Relaxed structures: P-3m1 CaMg2Sb2(0001) on I-42d CuGaSe2(110)

7 cells of CaMg2Sb2(0001) on 3 of CuGaSe2(110), with [1-100] along [1-10]; the film is strained by +1.7% and −1.8% in the plane and +0.1% along its normal. The learned potential PET-MAD placed the film on the substrate, for up to three pairs of terminations. DFT then relaxed up to 6 Å on each side of the interface, with the rest of the substrate held and the rest of the film rigid, and the same atoms of each slab alone.

The interface (21 Ca, 36 Cu, 36 Ga, 42 Mg, 42 Sb and 72 Se atoms), relaxed in r2SCAN+rVV10:
249
Lattice="4.6083 6.4309 0 -15.7654 6.4309 0 0 0 57.6" pbc="T T F"
Se -3.401 2.473 6.532
Se -12.375 8.904 6.532
Se -5.584 8.904 6.532
Se -7.937 5.7 6.874
Se -1.146 5.7 6.874
Se -10.12 12.131 6.874
Cu -8.285 3.41 7.477
Cu -1.493 3.41 7.477
Ga -12.689 6.819 7.452
Ga -5.898 6.819 7.452
Ga 0.893 6.818 7.452
Cu -10.468 9.84 7.477
Cu -4.291 3.028 8.674
Cu -13.265 9.459 8.674
Cu -6.474 9.459 8.674
Se 0.098 2.422 8.886
Se -11.276 5.522 8.882
Se -4.485 5.522 8.882
Se 2.306 5.522 8.882
Ga -9.042 6.434 8.871
Ga -2.25 6.434 8.871
Ga 4.541 6.434 8.871
Se -8.877 8.853 8.886
Se -2.086 8.853 8.886
Se -3.354 2.401 10.818
Ga -7.858 3.226 10.842
Ga -1.067 3.226 10.842
Cu -12.377 6.423 10.827
Cu -5.586 6.423 10.827
Cu 1.205 6.423 10.827
Se -12.328 8.832 10.818
Se -5.537 8.832 10.818
Ga -10.041 9.657 10.842
Se -7.863 5.647 10.862
Se -1.071 5.647 10.862
Se -10.045 12.078 10.862
Cu 0 0 12.82
Se 0.021 2.399 12.836
Ga -4.487 3.215 12.82
Ga 2.304 3.215 12.82
Se -11.239 5.639 12.805
Se -4.448 5.639 12.805
Se 2.343 5.639 12.805
Cu -8.974 6.431 12.82
Cu -2.183 6.431 12.82
Se -8.953 8.83 12.836
Se -2.161 8.83 12.836
Ga -6.67 9.646 12.82
Se -3.356 2.424 14.814
Cu -7.883 3.215 14.798
Cu -1.091 3.215 14.798
Se -7.861 5.615 14.783
Se -1.07 5.615 14.783
Ga -12.37 6.431 14.798
Ga -5.579 6.431 14.798
Ga 1.213 6.431 14.798
Se -12.331 8.855 14.814
Se -5.539 8.855 14.814
Cu -10.066 9.646 14.798
Se -10.044 12.045 14.783
Ga 0 0 16.776
Se 0.039 2.424 16.761
Cu -4.487 3.215 16.776
Cu 2.304 3.215 16.776
Se -11.257 5.615 16.792
Se -4.466 5.615 16.792
Se 2.326 5.615 16.792
Ga -8.974 6.431 16.776
Ga -2.183 6.431 16.776
Se -8.935 8.855 16.761
Se -2.144 8.855 16.761
Cu -6.67 9.646 16.776
Se -3.374 2.399 18.739
Se -12.348 8.83 18.739
Se -5.557 8.83 18.739
Ga -7.883 3.215 18.754
Ga -1.091 3.215 18.754
Se -7.843 5.639 18.769
Se -1.052 5.639 18.769
Cu -12.37 6.431 18.754
Cu -5.579 6.431 18.754
Cu 1.213 6.431 18.754
Ga -10.066 9.646 18.754
Se -10.026 12.07 18.769
Cu 0 0 20.732
Se 0.021 2.399 20.747
Ga -4.487 3.215 20.732
Ga 2.304 3.215 20.732
Se -11.239 5.639 20.717
Se -4.448 5.639 20.717
Se 2.343 5.639 20.717
Cu -8.974 6.431 20.732
Cu -2.183 6.431 20.732
Se -8.953 8.83 20.747
Se -2.161 8.83 20.747
Ga -6.67 9.646 20.732
Se -3.356 2.424 22.725
Cu -7.883 3.215 22.71
Cu -1.091 3.215 22.71
Se -7.861 5.615 22.695
Se -1.07 5.615 22.695
Ga -12.37 6.431 22.71
Ga -5.579 6.431 22.71
Ga 1.213 6.431 22.71
Se -12.331 8.855 22.725
Se -5.539 8.855 22.725
Cu -10.066 9.646 22.71
Se -10.044 12.045 22.695
Se 0.102 2.412 24.597
Se 2.36 5.567 24.649
Se -2.16 8.831 24.634
Cu -4.535 3.221 24.657
Se -11.243 5.591 24.689
Se -4.45 5.602 24.66
Ga -15.745 6.43 24.716
Ga -8.984 6.449 24.665
Ga -2.159 6.409 24.732
Se -8.959 8.877 24.68
Cu -6.663 9.607 24.746
Cu -13.39 9.595 24.787
Ga -1.119 3.197 26.5
Cu 1.106 6.454 26.459
Se -3.37 2.385 26.558
Se -7.781 5.619 26.619
Cu -5.534 6.447 26.585
Cu -12.291 6.47 26.625
Ga -3.247 9.628 26.638
Ga -10.176 9.714 26.627
Se -5.531 8.821 26.742
Se -9.968 12.122 26.74
Se -1.084 5.603 26.766
Se -12.419 8.841 26.86
Cu -9.373 6.481 28.064
Se 2.43 5.76 28.318
Se -1.946 8.664 28.424
Se -0.114 2.423 28.532
Se -4.482 5.523 28.486
Se -8.944 8.769 28.482
Ga -4.231 3.136 28.709
Se -11.397 5.617 28.71
Ga 2.053 3.506 28.836
Ga -6.656 9.617 28.774
Cu -11.012 12.792 28.91
Cu -2.264 6.306 28.981
Mg -12.879 7.278 30.425
Mg -1.141 4.054 30.475
Mg -5.187 6.56 30.72
Mg -9.578 5.277 30.821
Mg 2.597 6.128 30.791
Mg -1.523 8.833 30.945
Mg -9.292 9.582 30.9
Sb -3.255 2.234 31.192
Sb -6.351 9.201 31.4
Sb -10.35 12.155 31.409
Sb 1.514 3.606 31.573
Sb -2.466 6.356 31.651
Sb -7.008 4.812 31.858
Sb -10.682 7.521 32.062
Ca 0.071 6.294 33.438
Ca -0.154 1.64 33.46
Ca -4.205 4.421 33.464
Ca -12.269 5.368 33.533
Ca -3.786 9.007 33.517
Ca -11.792 9.984 33.53
Ca -7.984 7.171 33.559
Sb -1.437 4.097 35.286
Sb 2.769 5.979 35.281
Sb -5.288 6.877 35.348
Sb -1.061 8.697 35.334
Sb -9.542 5.021 35.367
Sb -13.375 7.801 35.373
Sb -9.13 9.646 35.354
Mg -3.005 1.948 36.266
Mg 1.223 3.786 36.266
Mg -6.851 4.704 36.266
Mg -2.623 6.542 36.266
Mg -10.697 7.46 36.266
Mg -6.47 9.298 36.266
Mg -10.316 12.054 36.266
Mg -1.439 4.126 38.243
Mg -9.512 5.045 38.243
Mg 2.788 5.963 38.243
Mg -5.285 6.882 38.243
Mg -13.358 7.801 38.243
Mg -1.058 8.719 38.243
Mg -9.131 9.638 38.243
Sb -2.994 1.96 39.172
Sb 1.233 3.797 39.172
Sb -6.84 4.716 39.172
Sb -2.613 6.553 39.172
Sb -10.686 7.472 39.172
Sb -6.459 9.309 39.172
Sb -10.305 12.066 39.172
Ca -0.299 1.66 41.029
Ca -4.145 4.416 41.029
Ca -12.218 5.335 41.029
Ca 0.082 6.253 41.029
Ca -7.991 7.172 41.029
Ca -3.764 9.009 41.029
Ca -11.837 9.928 41.029
Sb -1.451 4.115 42.886
Sb -9.525 5.034 42.886
Sb 2.776 5.952 42.886
Sb -5.297 6.871 42.886
Sb -13.371 7.79 42.886
Sb -1.07 8.708 42.886
Sb -9.143 9.627 42.886
Mg -3.005 1.948 43.815
Mg 1.223 3.786 43.815
Mg -6.851 4.704 43.815
Mg -2.623 6.542 43.815
Mg -10.697 7.46 43.815
Mg -6.47 9.298 43.815
Mg -10.316 12.054 43.815
Mg -1.439 4.126 45.792
Mg -9.512 5.045 45.792
Mg 2.788 5.963 45.792
Mg -5.285 6.882 45.792
Mg -13.358 7.801 45.792
Mg -1.058 8.719 45.792
Mg -9.131 9.638 45.792
Sb -2.994 1.96 46.721
Sb 1.233 3.797 46.721
Sb -6.84 4.716 46.721
Sb -2.613 6.553 46.721
Sb -10.686 7.472 46.721
Sb -6.459 9.309 46.721
Sb -10.305 12.066 46.721
Ca -0.302 1.649 48.551
Ca -4.148 4.405 48.551
Ca -12.222 5.323 48.551
Ca 0.079 6.242 48.551
Ca -7.995 7.161 48.551
Ca -3.767 8.998 48.551
Ca -11.841 9.917 48.551
Sb -1.45 4.116 50.512
Sb -9.524 5.035 50.512
Sb 2.777 5.953 50.512
Sb -5.296 6.872 50.512
Sb -13.37 7.791 50.512
Sb -1.069 8.709 50.512
Sb -9.142 9.628 50.512
Mg -3.008 1.947 51.107
Mg 1.219 3.785 51.107
Mg -6.854 4.703 51.107
Mg -2.627 6.541 51.107
Mg -10.7 7.459 51.107
Mg -6.473 9.297 51.107
Mg -10.319 12.053 51.107

The strained slab of P-3m1 CaMg2Sb2(0001) alone (21 Ca, 42 Mg and 42 Sb atoms), relaxed in r2SCAN+rVV10:
105
Lattice="4.6083 6.4309 0 -15.7654 6.4309 0 0 0 33.6" pbc="T T F"
Mg -1.448 4.133 6.726
Mg -9.521 5.053 6.727
Mg 2.779 5.97 6.725
Mg -5.294 6.889 6.725
Mg -13.368 7.807 6.725
Mg -1.067 8.727 6.725
Mg -9.14 9.645 6.724
Sb -3.001 1.962 7.319
Sb 1.226 3.798 7.318
Sb -6.847 4.718 7.318
Sb -2.619 6.556 7.319
Sb -10.694 7.475 7.324
Sb -6.466 9.311 7.319
Sb -10.313 12.067 7.318
Ca -0.294 1.669 9.279
Ca -4.141 4.425 9.28
Ca -12.215 5.342 9.28
Ca 0.088 6.262 9.279
Ca -7.986 7.181 9.279
Ca -3.759 9.018 9.28
Ca -11.833 9.935 9.279
Sb -1.453 4.118 11.112
Sb -9.527 5.036 11.111
Sb 2.774 5.955 11.111
Sb -5.3 6.873 11.112
Sb -13.373 7.792 11.112
Sb -1.072 8.711 11.111
Sb -9.146 9.63 11.112
Mg -3.007 1.949 12.036
Mg 1.22 3.787 12.036
Mg -6.853 4.705 12.036
Mg -2.626 6.543 12.036
Mg -10.699 7.462 12.036
Mg -6.472 9.299 12.036
Mg -10.318 12.055 12.036
Mg -1.441 4.127 14.012
Mg -9.515 5.046 14.012
Mg 2.786 5.964 14.012
Mg -5.287 6.883 14.012
Mg -13.361 7.802 14.012
Mg -1.06 8.72 14.012
Mg -9.133 9.639 14.012
Sb -2.997 1.961 14.942
Sb 1.231 3.798 14.942
Sb -6.842 4.717 14.942
Sb -2.615 6.554 14.942
Sb -10.689 7.473 14.942
Sb -6.461 9.31 14.942
Sb -10.307 12.067 14.942
Ca -0.301 1.661 16.799
Ca -4.147 4.417 16.799
Ca -12.22 5.336 16.799
Ca 0.08 6.254 16.799
Ca -7.993 7.173 16.799
Ca -3.766 9.01 16.799
Ca -11.839 9.929 16.799
Sb -1.454 4.116 18.656
Sb -9.527 5.035 18.656
Sb 2.773 5.953 18.656
Sb -5.3 6.872 18.656
Sb -13.373 7.791 18.656
Sb -1.073 8.709 18.656
Sb -9.146 9.628 18.656
Mg -3.007 1.949 19.585
Mg 1.22 3.787 19.585
Mg -6.853 4.705 19.585
Mg -2.626 6.543 19.585
Mg -10.699 7.462 19.585
Mg -6.472 9.299 19.585
Mg -10.318 12.055 19.585
Mg -1.441 4.127 21.561
Mg -9.515 5.046 21.561
Mg 2.786 5.964 21.561
Mg -5.287 6.883 21.561
Mg -13.361 7.802 21.561
Mg -1.06 8.72 21.561
Mg -9.133 9.639 21.561
Sb -2.997 1.961 22.491
Sb 1.231 3.798 22.491
Sb -6.842 4.717 22.491
Sb -2.615 6.554 22.491
Sb -10.689 7.473 22.491
Sb -6.461 9.31 22.491
Sb -10.307 12.067 22.491
Ca -0.305 1.65 24.32
Ca -4.151 4.406 24.32
Ca -12.224 5.325 24.32
Ca 0.076 6.243 24.32
Ca -7.997 7.162 24.32
Ca -3.77 8.999 24.32
Ca -11.843 9.918 24.32
Sb -1.453 4.117 26.281
Sb -9.526 5.036 26.281
Sb 2.775 5.954 26.281
Sb -5.299 6.873 26.281
Sb -13.372 7.792 26.281
Sb -1.071 8.71 26.281
Sb -9.145 9.629 26.281
Mg -3.011 1.948 26.876
Mg 1.217 3.786 26.876
Mg -6.857 4.704 26.876
Mg -2.63 6.542 26.876
Mg -10.703 7.46 26.876
Mg -6.476 9.298 26.876
Mg -10.322 12.054 26.876
